Relaxed structures from a DFT study of atomic O adsorbed on Rh(111) precovered with 7.6 O per nm²

They can include metastable forms and reference structures, such as a clean host or a free molecule. Learned potentials proposed many of the starting structures, and made any amorphous part.

A slab (O13Rh100), relaxed in rev-vdW-DF2 with the first 50 atoms held:
113
Lattice="13.4753 0 0 -6.7377 11.67 0 0 0 20" pbc="T T F"
Rh 0 1.556 6
Rh 2.695 1.556 6
Rh 5.39 1.556 6
Rh 8.085 1.556 6
Rh 10.78 1.556 6
Rh -1.347 3.89 6
Rh 1.348 3.89 6
Rh 4.043 3.89 6
Rh 6.738 3.89 6
Rh 9.433 3.89 6
Rh -2.695 6.224 6
Rh 0 6.224 6
Rh 2.695 6.224 6
Rh 5.39 6.224 6
Rh 8.085 6.224 6
Rh -4.043 8.558 6
Rh -1.347 8.558 6
Rh 1.348 8.558 6
Rh 4.043 8.558 6
Rh 6.738 8.558 6
Rh -5.39 10.892 6
Rh -2.695 10.892 6
Rh 0 10.892 6
Rh 2.695 10.892 6
Rh 5.39 10.892 6
Rh 1.348 0.778 8.2
Rh 4.043 0.778 8.2
Rh 6.738 0.778 8.2
Rh 9.433 0.778 8.2
Rh 12.128 0.778 8.2
Rh 0 3.112 8.2
Rh 2.695 3.112 8.2
Rh 5.39 3.112 8.2
Rh 8.085 3.112 8.2
Rh 10.78 3.112 8.2
Rh -1.347 5.446 8.2
Rh 1.348 5.446 8.2
Rh 4.043 5.446 8.2
Rh 6.738 5.446 8.2
Rh 9.433 5.446 8.2
Rh -2.695 7.78 8.2
Rh 0 7.78 8.2
Rh 2.695 7.78 8.2
Rh 5.39 7.78 8.2
Rh 8.085 7.78 8.2
Rh -4.043 10.114 8.2
Rh -1.347 10.114 8.2
Rh 1.348 10.114 8.2
Rh 4.043 10.114 8.2
Rh 6.738 10.114 8.2
Rh 4.047 2.332 10.31
Rh 9.435 2.339 10.346
Rh 5.383 9.336 10.334
Rh 0.007 0.008 10.373
Rh 2.69 -0.001 10.372
Rh 5.385 -0.001 10.387
Rh 8.073 0.008 10.369
Rh 1.359 2.34 10.363
Rh 6.736 2.337 10.405
Rh 12.119 2.334 10.368
Rh -2.695 4.669 10.374
Rh -0.008 4.672 10.373
Rh 2.701 4.655 10.371
Rh 5.397 4.668 10.403
Rh 8.093 4.676 10.351
Rh -1.349 6.984 10.38
Rh 1.356 7.014 10.356
Rh 4.035 6.989 10.377
Rh 6.738 7.015 10.361
Rh 9.43 7 10.404
Rh -2.69 9.327 10.356
Rh -0.014 9.333 10.364
Rh 2.689 9.341 10.389
Rh 8.083 9.326 10.392
Rh 4.045 11.652 10.362
Rh 10.813 1.5 12.535
Rh 0.016 1.571 12.543
Rh 5.389 1.504 12.586
Rh 2.717 1.569 12.581
Rh 4.06 3.83 12.581
Rh 1.359 3.857 12.65
Rh 2.721 6.179 12.566
Rh 8.042 6.273 12.588
Rh 4.001 8.535 12.572
Rh -2.654 10.879 12.57
Rh -0.059 10.918 12.611
Rh 5.407 10.924 12.559
Rh -5.379 10.978 12.649
Rh 8.082 1.547 12.681
Rh -1.375 3.858 12.681
Rh 6.746 3.898 12.652
Rh 9.453 3.882 12.675
Rh -2.733 6.147 12.662
Rh 0.038 6.195 12.664
Rh 5.318 6.199 12.661
Rh -4.091 8.542 12.667
Rh -1.378 8.537 12.671
Rh 1.381 8.572 12.651
Rh 6.719 8.59 12.71
Rh 2.762 10.859 12.653
O 9.551 0.784 13.847
O 6.749 5.494 13.849
O 0.017 7.78 13.844
O -3.975 10.2 13.843
O 1.285 10.176 13.829
O 4.075 2.295 13.854
O -0.007 3.005 13.879
O 8.072 3.103 13.886
O 1.475 5.433 13.865
O -2.755 7.717 13.871
O 5.26 7.805 13.867
O 6.671 10.229 13.865
O 10.787 4.633 13.953

A slab (O12Rh100), relaxed in rev-vdW-DF2 with the first 50 atoms held:
112
Lattice="13.4753 0 0 -6.7377 11.67 0 0 0 20" pbc="T T F"
Rh 0 1.556 6
Rh 2.695 1.556 6
Rh 5.39 1.556 6
Rh 8.085 1.556 6
Rh 10.78 1.556 6
Rh -1.347 3.89 6
Rh 1.348 3.89 6
Rh 4.043 3.89 6
Rh 6.738 3.89 6
Rh 9.433 3.89 6
Rh -2.695 6.224 6
Rh 0 6.224 6
Rh 2.695 6.224 6
Rh 5.39 6.224 6
Rh 8.085 6.224 6
Rh -4.043 8.558 6
Rh -1.347 8.558 6
Rh 1.348 8.558 6
Rh 4.043 8.558 6
Rh 6.738 8.558 6
Rh -5.39 10.892 6
Rh -2.695 10.892 6
Rh 0 10.892 6
Rh 2.695 10.892 6
Rh 5.39 10.892 6
Rh 1.348 0.778 8.2
Rh 4.043 0.778 8.2
Rh 6.738 0.778 8.2
Rh 9.433 0.778 8.2
Rh 12.128 0.778 8.2
Rh 0 3.112 8.2
Rh 2.695 3.112 8.2
Rh 5.39 3.112 8.2
Rh 8.085 3.112 8.2
Rh 10.78 3.112 8.2
Rh -1.347 5.446 8.2
Rh 1.348 5.446 8.2
Rh 4.043 5.446 8.2
Rh 6.738 5.446 8.2
Rh 9.433 5.446 8.2
Rh -2.695 7.78 8.2
Rh 0 7.78 8.2
Rh 2.695 7.78 8.2
Rh 5.39 7.78 8.2
Rh 8.085 7.78 8.2
Rh -4.043 10.114 8.2
Rh -1.347 10.114 8.2
Rh 1.348 10.114 8.2
Rh 4.043 10.114 8.2
Rh 6.738 10.114 8.2
Rh 10.785 0.012 10.338
Rh 8.076 4.67 10.337
Rh 0.004 9.335 10.312
Rh 5.393 9.339 10.331
Rh 0 0.004 10.38
Rh 2.687 0.01 10.36
Rh 8.091 0 10.407
Rh 1.35 2.319 10.366
Rh 4.049 2.347 10.364
Rh 6.728 2.321 10.38
Rh 9.43 2.349 10.367
Rh 12.116 2.337 10.39
Rh 0.005 4.659 10.36
Rh 2.682 4.67 10.361
Rh 5.383 4.672 10.391
Rh 10.777 4.662 10.39
Rh -4.038 7.011 10.374
Rh -1.354 7.002 10.375
Rh 1.342 7.004 10.389
Rh 4.031 7.013 10.368
Rh 6.738 6.984 10.369
Rh -2.687 9.344 10.371
Rh 2.695 9.342 10.411
Rh 8.073 9.332 10.354
Rh -1.343 11.658 10.373
Rh 6.768 8.526 12.547
Rh -0.026 1.462 12.598
Rh 5.409 1.51 12.571
Rh 10.754 1.594 12.597
Rh 6.692 3.867 12.575
Rh 0.043 6.203 12.573
Rh 2.64 6.256 12.612
Rh 8.098 6.262 12.561
Rh 1.348 8.508 12.591
Rh -4.04 8.583 12.552
Rh -1.333 8.575 12.585
Rh 0.014 10.833 12.582
Rh -5.462 10.882 12.607
Rh 5.444 10.911 12.603
Rh 2.705 1.517 12.683
Rh 8.013 1.527 12.667
Rh -1.407 3.861 12.678
Rh 1.314 3.862 12.675
Rh 4.074 3.907 12.654
Rh 9.409 3.923 12.709
Rh 5.456 6.197 12.655
Rh -2.683 6.311 12.654
Rh 4.045 8.568 12.692
Rh -2.705 10.867 12.656
Rh 2.722 10.9 12.661
O -0.068 2.96 13.848
O 2.706 3.113 13.847
O -1.274 5.519 13.843
O 3.977 5.514 13.833
O 5.511 7.795 13.849
O 4.154 0.767 13.869
O 9.453 0.828 13.851
O 7.954 3.136 13.866
O 9.367 5.563 13.866
O 0.03 9.302 13.851
O -4.158 10.062 13.851
O 4.137 10.168 13.862
